Relaxed surfaces of CuHgTeI (Pmma)

Miller indices refer to the conventional cell with roughly a = 10.4 Å, b = 4.5 Å, c = 10.0 Å. A slab's termination, or an adsorbate's site, needn't be the most stable one. Unless it was free, the lattice is the bulk crystal's, which may come from another functional.

A (001) slab (4 Cu, 4 Hg, 4 I and 4 Te atoms), relaxed in r2SCAN+rVV10:
16
Lattice="4.5382 0 0 0 10.4352 0 0 0 24.4253" pbc="T T F"
I 0 2.609 7.112
Cu 0 1.319 9.304
Cu 0 3.899 9.304
Te 2.269 0.08 9.523
Te 2.269 5.138 9.523
Hg 2.269 7.826 9.551
I 0 2.609 11.76
Hg 2.269 0 12.213
Hg 2.269 5.218 12.213
I 0 7.826 12.665
Hg 2.269 2.609 14.874
Te 2.269 5.298 14.902
Te 2.269 10.355 14.902
Cu 0 6.537 15.121
Cu 0 9.116 15.121
I 0 7.826 17.313

A (011) slab (12 Cu, 12 Hg, 12 I and 12 Te atoms), relaxed in r2SCAN+rVV10:
48
Lattice="10.4352 0 0 0 11.3415 0 0 0 26.3967" pbc="T T F"
I 2.609 10.397 6.92
Te 5.286 3.221 7.843
Te 10.367 3.221 7.843
Hg 2.609 3.258 8.068
Cu 1.395 8.8 8.534
Cu 3.823 8.8 8.534
I 2.609 6.542 8.717
I 7.826 6.35 8.892
Hg 5.338 0.837 9.032
Hg 10.315 0.837 9.032
Cu 6.465 4.32 9.848
Cu 9.188 4.32 9.848
Hg 7.826 9.055 10.316
Te 5.224 9.811 10.274
Te 10.429 9.811 10.274
I 7.826 2.197 10.947
I 2.609 1.357 11.285
Hg 2.609 5.431 11.833
Te 5.295 5.133 12
Te 10.357 5.133 12
Cu 1.272 10.625 12.375
Cu 3.945 10.625 12.375
I 2.609 8.497 13.055
Hg 0 2.724 13.198
Hg 5.218 2.724 13.198
I 7.826 8.292 13.342
Cu 6.49 6.164 14.021
Cu 9.163 6.164 14.021
Te 0.078 0.315 14.397
Te 5.14 0.315 14.397
Hg 7.826 0.017 14.564
I 7.826 4.091 15.111
I 2.609 3.25 15.45
Te 0.006 6.978 16.123
Te 5.211 6.978 16.123
Hg 2.609 7.734 16.081
Cu 1.247 1.128 16.549
Cu 3.97 1.128 16.549
Hg 0.12 4.611 17.365
Hg 5.097 4.611 17.365
I 2.609 10.439 17.504
I 7.826 10.247 17.68
Cu 6.612 7.99 17.863
Cu 9.04 7.99 17.863
Hg 7.826 2.19 18.329
Te 0.068 2.227 18.553
Te 5.15 2.227 18.553
I 7.826 6.392 19.477

A (010) slab (12 Cu, 12 Hg, 12 I and 12 Te atoms), relaxed in r2SCAN+rVV10 with the first 16 atoms held:
48
Lattice="10.4352 0 0 0 10.3939 0 0 0 25.6254" pbc="T T F"
Hg 0 0 11.678
Hg 5.218 0 11.678
Te 5.29 2.682 11.678
Te 10.363 2.682 11.678
Hg 2.609 3.008 11.678
Hg 7.826 7.386 11.678
Te 0.072 7.712 11.678
Te 5.145 7.712 11.678
I 7.826 0.45 13.947
Cu 6.507 2.822 13.947
Cu 9.145 2.822 13.947
I 7.826 5.073 13.947
I 2.609 5.321 13.947
Cu 1.29 7.572 13.947
Cu 3.928 7.572 13.947
I 2.609 9.944 13.947
Hg 0 0 7.141
Hg 5.218 0 7.141
Te 5.27 2.674 7.096
Te 10.383 2.674 7.096
Te 0.053 7.72 7.096
Te 5.165 7.72 7.096
Hg 2.609 2.797 7.402
Hg 7.826 7.597 7.402
I 7.826 0.431 9.394
Cu 6.436 2.793 9.373
Cu 9.217 2.793 9.373
I 7.826 5.02 9.392
I 2.609 5.374 9.392
Cu 1.218 7.601 9.373
Cu 4 7.601 9.373
I 2.609 9.963 9.394
Te 5.247 2.687 16.179
Te 10.405 2.687 16.179
Te 0.03 7.707 16.179
Te 5.188 7.707 16.179
Hg 0 0 16.349
Hg 5.218 0 16.349
Hg 2.609 3.207 16.355
Hg 7.826 7.187 16.355
Cu 6.622 3.135 18.163
Cu 9.031 3.135 18.163
Cu 1.404 7.259 18.163
Cu 3.813 7.259 18.163
I 7.826 0.948 18.904
I 2.609 5.126 18.878
I 7.826 5.268 18.878
I 2.609 9.446 18.904

A (012) slab (16 Cu, 16 Hg, 16 I and 16 Te atoms), relaxed in r2SCAN+rVV10 with the first 22 atoms held:
64
Lattice="10.4352 0 0 0 13.799 0 0 0 28.4922" pbc="T T F"
Cu 6.507 0.267 12.39
Cu 9.145 0.267 12.39
Hg 0 10.447 12.537
Hg 5.218 10.447 12.537
Cu 1.29 6.829 12.684
Cu 3.928 6.829 12.684
I 7.826 12.279 13.95
Hg 2.609 1.899 13.977
Te 5.29 1.654 14.191
Te 10.363 1.654 14.191
I 2.609 5.134 14.164
I 7.826 4.947 14.328
Te 0.072 8.427 14.301
Te 5.145 8.427 14.301
Hg 7.826 8.182 14.516
I 2.609 11.601 14.542
Cu 6.507 3.252 15.808
Cu 9.145 3.252 15.808
Hg 0 13.432 15.955
Hg 5.218 13.432 15.955
Cu 1.29 9.814 16.102
Cu 3.928 9.814 16.102
Te 5.277 9.447 7.308
Te 10.376 9.447 7.308
I 2.609 4.99 7.511
Hg 2.609 9.456 7.515
I 7.826 12.732 7.503
Cu 6.501 11.051 8.911
Cu 9.152 11.051 8.911
Hg 5.332 7.475 9.104
Hg 10.321 7.475 9.104
Cu 1.395 4.021 9.542
Cu 3.822 4.021 9.542
I 2.609 2.017 10.615
I 7.826 9.249 10.562
I 7.826 1.843 10.767
Te 5.3 12.443 10.757
Te 10.352 12.443 10.757
Hg 2.609 12.557 10.765
Te 5.219 5.499 10.91
Te 10.434 5.499 10.91
I 2.609 8.559 11.092
Hg 7.826 4.827 11.217
Hg 2.609 5.253 17.275
I 7.826 1.522 17.4
Te 0.002 4.581 17.582
Te 5.216 4.581 17.582
I 2.609 8.238 17.726
Hg 7.826 11.323 17.727
Te 0.083 11.437 17.736
Te 5.135 11.437 17.736
I 2.609 0.831 17.931
I 7.826 8.063 17.877
Cu 6.613 6.06 18.95
Cu 9.04 6.06 18.95
Hg 0.114 2.606 19.388
Hg 5.103 2.606 19.388
Cu 1.283 12.829 19.582
Cu 3.934 12.829 19.582
Hg 7.826 0.624 20.977
I 7.826 5.091 20.981
I 2.609 11.148 20.989
Te 0.06 0.634 21.184
Te 5.158 0.634 21.184

A (210) slab (16 Cu, 16 Hg, 16 I and 16 Te atoms), relaxed in r2SCAN+rVV10:
64
Lattice="10.3939 0 0 0 13.8301 0 0 0 27.9766" pbc="T T F"
Hg 2.321 2.533 6.924
Te 2.695 5.836 8.66
Te 7.698 12.723 8.718
I 5.383 2.644 8.842
Hg 0.031 5.976 8.826
I 0.626 9.474 8.849
I 5.013 9.527 8.833
Hg 10.361 12.914 8.84
Te 2.658 13.046 8.829
I 9.722 2.566 8.889
Te 7.736 6.124 8.867
Cu 2.856 8.268 9.232
Cu 7.501 1.323 9.266
Cu 2.89 10.71 9.814
Cu 7.495 3.787 9.864
Hg 2.913 1.271 10.549
Hg 7.482 8.161 10.606
Cu 2.782 5.874 11.163
Cu 7.601 12.804 11.22
Te 2.679 3.42 12.193
Te 7.704 10.33 12.23
Hg -0.001 3.345 12.276
I 5.012 6.74 12.266
I 0.471 6.785 12.303
Te 2.672 10.169 12.328
Hg 10.384 10.258 12.265
I 5.372 13.691 12.28
I 9.918 13.704 12.326
Te 7.713 3.26 12.374
Cu 7.573 0.828 13.246
Cu 2.815 7.736 13.204
Hg 7.399 5.38 14.008
Hg 2.994 12.284 13.969
Cu 2.821 3.006 14.73
Cu 7.579 9.928 14.773
Te 2.681 0.574 15.603
Te 7.722 7.495 15.649
Hg 0.001 0.489 15.7
I 0.476 3.96 15.651
I 5.022 3.973 15.697
Te 2.69 7.334 15.746
Hg 0.01 7.406 15.712
I 5.382 10.924 15.71
I 9.923 10.879 15.673
Te 7.715 0.414 15.784
Cu 2.793 4.86 16.757
Cu 7.612 11.79 16.814
Hg 7.481 2.563 17.428
Hg 2.912 9.503 17.371
Cu 2.899 0.047 18.112
Cu 7.504 6.954 18.162
Cu 2.893 2.511 18.711
Cu 7.538 9.396 18.745
I 5.011 1.19 19.135
I 0.672 1.268 19.088
Te 7.736 4.618 19.148
Hg 0.033 4.75 19.136
I 5.381 8.137 19.143
I 9.767 8.19 19.127
Te 2.658 11.54 19.11
Hg 10.363 11.689 19.15
Te 2.695 4.941 19.259
Te 7.698 11.828 19.317
Hg 8.073 1.301 21.053

A (110) slab (24 Cu, 24 Hg, 24 I and 24 Te atoms), relaxed in r2SCAN+rVV10:
96
Lattice="10.3939 0 0 0 22.7585 0 0 0 26.8225" pbc="T T F"
Te 7.771 8.551 7.034
Te 2.688 8.073 7.212
Hg 0.065 8.326 7.215
I 5.317 16.95 8.025
I 9.674 16.759 8.126
I 9.778 5.106 8.184
I 5.347 5.171 8.151
Hg 7.622 10.816 8.442
Cu 7.39 15.553 8.384
Hg 7.954 20.417 8.366
Cu 7.493 6.599 8.637
Cu 7.525 4.11 8.858
Te 2.739 13.405 8.919
Cu 7.486 17.94 9.025
Te 7.7 1.628 9.177
Te 2.654 1.972 9.224
Hg 0.091 13.53 9.231
Hg 10.364 1.807 9.276
Te 7.803 13.325 9.448
Cu 2.804 8.893 9.541
Hg 3.117 15.781 10.125
I 0.542 21.335 10.238
I 5.078 21.52 10.184
Hg 2.901 4.417 10.286
I 5.003 10.135 10.281
I 0.453 10.174 10.276
Cu 2.792 11.532 10.646
Cu 2.874 20.429 10.609
Cu 2.992 0.162 10.954
Te 7.698 6.847 11.207
Hg 10.38 6.896 11.248
Te 2.672 6.932 11.265
Hg 10.371 18.157 11.388
Te 2.664 18.084 11.509
Te 7.683 18.151 11.532
Cu 7.614 2.381 11.572
Cu 7.598 13.628 11.997
I 5.361 3.531 12.324
I 5.349 14.899 12.342
I 9.93 3.587 12.35
Hg 7.354 9.259 12.378
I 9.948 14.913 12.413
Hg 7.315 20.689 12.377
Cu 7.573 4.81 12.759
Cu 7.576 16.046 13.022
Te 2.679 11.644 13.225
Te 7.718 0.416 13.341
Hg 0 0.26 13.411
Hg 0 11.639 13.411
Te 2.676 0.104 13.482
Te 7.715 11.634 13.597
Cu 2.818 7.233 13.8
Cu 2.821 18.468 14.063
Hg 3.079 2.589 14.446
I 0.446 8.366 14.41
Hg 3.04 14.02 14.445
I 5.045 8.379 14.48
I 0.464 19.692 14.472
I 5.032 19.748 14.498
Cu 2.796 9.65 14.826
Te 2.711 5.128 15.291
Te 7.73 5.195 15.314
Cu 2.78 20.897 15.251
Hg 0.023 5.122 15.434
Te 7.722 16.347 15.557
Hg 0.014 16.383 15.575
Te 2.696 16.431 15.616
Cu 7.402 0.358 15.869
Cu 7.52 2.849 16.214
Cu 7.602 11.747 16.176
I 5.391 13.144 16.541
I 9.941 13.105 16.546
Hg 7.493 18.861 16.536
I 5.316 1.758 16.638
I 9.852 1.944 16.584
Hg 7.277 7.497 16.698
Cu 7.59 14.386 17.282
Te 2.591 9.954 17.375
Hg 0.03 21.471 17.547
Hg 10.303 9.748 17.592
Te 7.74 21.306 17.598
Te 2.694 21.651 17.646
Cu 2.907 5.338 17.798
Te 7.655 9.873 17.903
Cu 2.869 19.169 17.964
Cu 2.901 16.68 18.186
Cu 3.003 7.725 18.438
Hg 2.772 12.462 18.38
Hg 2.44 2.861 18.457
I 0.616 18.173 18.638
I 0.72 6.519 18.696
I 5.047 18.107 18.671
I 5.076 6.329 18.797
Hg 10.329 14.953 19.607
Te 7.706 15.206 19.611
Te 2.623 14.727 19.789
